Relaxed surfaces of V2Al5Ge5 (Cmcm)

Miller indices refer to the conventional cell with roughly a = 5.4 Å, b = 12.8 Å, c = 11.3 Å. A slab's termination, or an adsorbate's site, needn't be the most stable one. Unless it was free, the lattice is the bulk crystal's, which may come from another functional.

A (001) slab (10 Al, 10 Ge and 4 V atoms), relaxed in PBEsol with the first 10 atoms held:
24
Lattice="5.3438 0 0 2.6719 6.4428 0 0 0 25.0455" pbc="T T F"
Al 2.672 2.694 10.747
Ge 5.344 2.835 10.747
V 3.995 5.019 10.747
V 6.693 5.019 10.747
Ge 2.672 0.4 12.082
Al 5.344 0.53 12.13
Ge 2.672 4.415 12.916
Al 5.344 4.295 13.038
Al 2.672 2.148 14.092
Ge 5.344 2.028 14.214
Ge 5.344 1.92 7.258
Al 2.672 2.003 7.567
Al 5.344 4.157 8.471
Ge 2.672 4.355 8.572
Al 5.344 0.487 9.333
Ge 2.672 0.314 9.447
Al 2.672 5.903 14.914
Ge 5.344 5.933 15.125
V 1.288 1.378 16.276
V 4.056 1.378 16.276
Ge 2.672 3.429 16.713
Al 5.344 3.632 16.713
Al 2.672 5.872 17.541
Ge 5.344 6.045 17.68

A (001) slab (10 Al, 10 Ge and 4 V atoms), relaxed in PBEsol:
24
Lattice="5.3438 0 0 2.6719 6.4428 0 0 0 24.7771" pbc="T T F"
Ge 2.672 4.651 7.23
Al 5.344 3.785 7.422
Ge 2.672 0.376 8.182
Al 5.344 0.663 8.195
Al 2.672 2.746 9.236
V 3.976 5.023 9.601
V 6.712 5.023 9.601
Ge 5.344 2.844 9.763
Ge 2.672 0.477 10.742
Al 5.344 0.499 10.983
Ge 2.672 4.323 11.703
Al 5.344 4.446 11.919
Al 2.672 1.997 12.858
Ge 5.344 2.12 13.074
Al 2.672 5.944 13.794
Ge 5.344 5.966 14.035
Ge 2.672 3.599 15.014
V 1.304 1.42 15.177
V 4.04 1.42 15.177
Al 5.344 3.697 15.541
Al 2.672 5.78 16.582
Ge 5.344 6.066 16.596
Al 2.672 2.658 17.356
Ge 5.344 1.792 17.547

A (021) slab (20 Al, 20 Ge and 8 V atoms), relaxed in PBEsol with the first 18 atoms held:
48
Lattice="5.3438 0 0 2.6719 12.9829 0 0 0 25.195" pbc="T T F"
Ge 5.344 3.072 10.575
Al 2.672 3.025 10.739
Ge 2.672 5.739 10.87
Al 5.344 5.808 10.993
Ge 5.344 11.077 11.545
Al 2.672 11.101 11.682
Al 2.672 8.083 12.185
Ge 5.344 8.106 12.322
Al 2.672 0.392 12.873
Ge 5.344 0.462 12.996
Al 5.344 3.175 13.127
Ge 2.672 3.129 13.291
Al 2.672 5.681 13.557
Ge 5.344 5.787 13.647
Ge 2.672 10.035 14.016
Al 5.344 10.2 14.059
V 3.995 7.852 14.567
V 6.693 7.852 14.567
Ge 5.344 10.425 7.194
Al 2.672 9.658 7.461
Al 2.672 0.1 7.614
Ge 2.672 12.902 7.606
Ge 2.672 2.719 8.01
Al 5.344 2.473 8.088
Al 2.672 6.982 8.296
Ge 5.344 6.685 8.435
V 1.361 4.646 9.027
V 3.982 4.646 9.027
V 3.998 11.316 9.321
V 6.69 11.316 9.321
Al 5.344 8.983 9.572
Ge 2.672 9.135 9.939
Ge 2.672 0.4 10.238
Al 5.344 0.484 10.207
V 1.315 1.551 14.871
V 4.03 1.552 14.871
Ge 5.344 12.356 15.316
Al 2.672 12.177 15.532
Ge 5.344 3.59 15.826
Al 2.673 3.722 15.77
Ge 2.672 6.233 16.228
Al 5.343 6.178 16.303
Ge 5.344 8.901 16.517
Al 2.672 9.311 16.502
Al 2.672 1.043 17.207
Ge 5.344 1.137 17.318
Al 5.344 11.225 17.71
Ge 2.672 11.364 18.065

A (010) slab (20 Al, 20 Ge and 8 V atoms), relaxed in PBEsol:
48
Lattice="5.3438 0 0 0 11.2714 0 0 0 28.5005" pbc="T T F"
Al 0 2.818 7.426
Ge 2.672 2.818 7.354
Al 2.672 0.593 8.836
Al 2.672 5.043 8.836
Ge 0 0.575 8.986
Ge 0 5.061 8.986
V 1.317 2.818 9.736
V 4.027 2.818 9.736
Ge 2.672 7.209 10.41
Ge 2.672 9.699 10.41
Al 0 6.941 10.675
Al 0 9.967 10.675
Ge 2.672 1.488 11.43
Ge 2.672 4.148 11.43
Al 0 1.443 11.574
Al 0 4.193 11.574
V 1.341 8.454 12.42
V 4.003 8.454 12.42
Al 2.672 6.17 13.008
Al 2.672 10.737 13.008
Ge 0 6.277 13.172
Ge 0 10.631 13.172
Al 2.672 2.818 13.759
Ge 0 2.818 13.91
Ge 2.672 8.454 14.59
Al 0 8.454 14.742
Ge 2.672 0.641 15.328
Ge 2.672 4.995 15.328
Al 0 0.534 15.492
Al 0 5.102 15.492
V 1.331 2.818 16.08
V 4.012 2.818 16.08
Al 2.672 7.078 16.927
Al 2.672 9.829 16.927
Ge 0 7.123 17.07
Ge 0 9.784 17.07
Al 2.672 1.305 17.825
Al 2.672 4.331 17.825
Ge 0 1.573 18.091
Ge 0 4.063 18.091
V 1.355 8.454 18.764
V 3.989 8.454 18.764
Ge 2.672 6.21 19.514
Ge 2.672 10.697 19.514
Al 0 6.229 19.664
Al 0 10.678 19.664
Ge 0 8.454 21.146
Al 2.672 8.454 21.074

A (011) slab (30 Al, 30 Ge and 12 V atoms), relaxed in PBEsol with the first 28 atoms held:
72
Lattice="5.3438 0 0 0 17.1197 0 0 0 26.904" pbc="T T F"
Al 2.672 1.008 11.14
Ge 0 1.179 11.127
Al 2.672 11.383 11.522
Ge 0 11.512 11.572
V 1.349 13.764 11.767
V 3.995 13.764 11.767
Al 0 8.874 11.934
Ge 2.672 3.555 12.099
Ge 2.672 8.884 12.104
Al 0 3.622 12.22
Al 2.672 6.161 12.604
Ge 0 6.267 12.697
Ge 0 15.408 13.206
Al 2.672 15.514 13.298
Al 0 0.934 13.682
Ge 2.672 1.001 13.804
Ge 2.672 12.791 13.798
Al 0 12.801 13.968
V 1.349 7.911 14.135
V 3.995 7.911 14.135
Ge 0 10.162 14.33
Al 2.672 10.292 14.38
Ge 0 3.377 14.775
Al 2.672 3.547 14.762
Al 0 5.858 15.382
Ge 2.672 6.028 15.369
Al 0 16.232 15.764
Ge 2.672 16.362 15.814
Ge 2.672 6.763 7.202
Al 0 6.489 7.377
Ge 0 3.931 7.71
Al 2.672 4.222 7.738
V 1.236 8.769 7.716
V 4.108 8.769 7.716
Ge 0 15.679 7.774
Al 2.672 15.954 7.986
Ge 2.672 1.404 8.427
Al 0 1.036 8.527
Ge 2.672 10.648 8.573
Al 0 10.786 8.857
Al 2.672 13.108 9.428
Ge 0 13.371 9.45
Ge 0 7.907 9.668
Al 2.672 7.966 9.716
V 1.333 3.019 9.881
V 4.011 3.019 9.881
Al 0 5.316 9.989
Ge 2.672 5.285 10.137
Al 0 15.807 10.443
Ge 2.672 15.629 10.569
V 1.324 1.49 15.99
V 4.02 1.49 15.99
Al 2.672 13.791 16.173
Ge 0 8.346 16.328
Ge 0 13.672 16.28
Al 2.672 8.475 16.494
Al 0 10.951 16.889
Ge 2.672 11.128 16.924
Al 0 3.428 17.382
Ge 2.672 3.063 17.576
Al 2.672 5.783 17.981
Ge 0 0.508 18.094
Ge 0 5.867 18.116
Al 2.672 0.407 18.197
V 1.328 12.794 18.272
V 4.016 12.794 18.272
Al 0 15.103 18.43
Ge 2.672 14.92 18.643
Al 0 8.488 18.976
Ge 2.672 8.274 19.073
Al 2.672 10.815 19.513
Ge 0 11.13 19.639
